Relaxed crystal structures

DyICl2 (Cmcm), relaxed in optB88-vdW:
{"group": "Cmcm", "cell": {"a": 3.96, "b": 13.164, "c": 8.587}, "sites": [["Dy", "4c", 0, 0.2404, 0.25], ["I", "4c", 0, 0.5645, 0.25], ["Cl", "8f", 0, 0.1654, 0.5712]]}
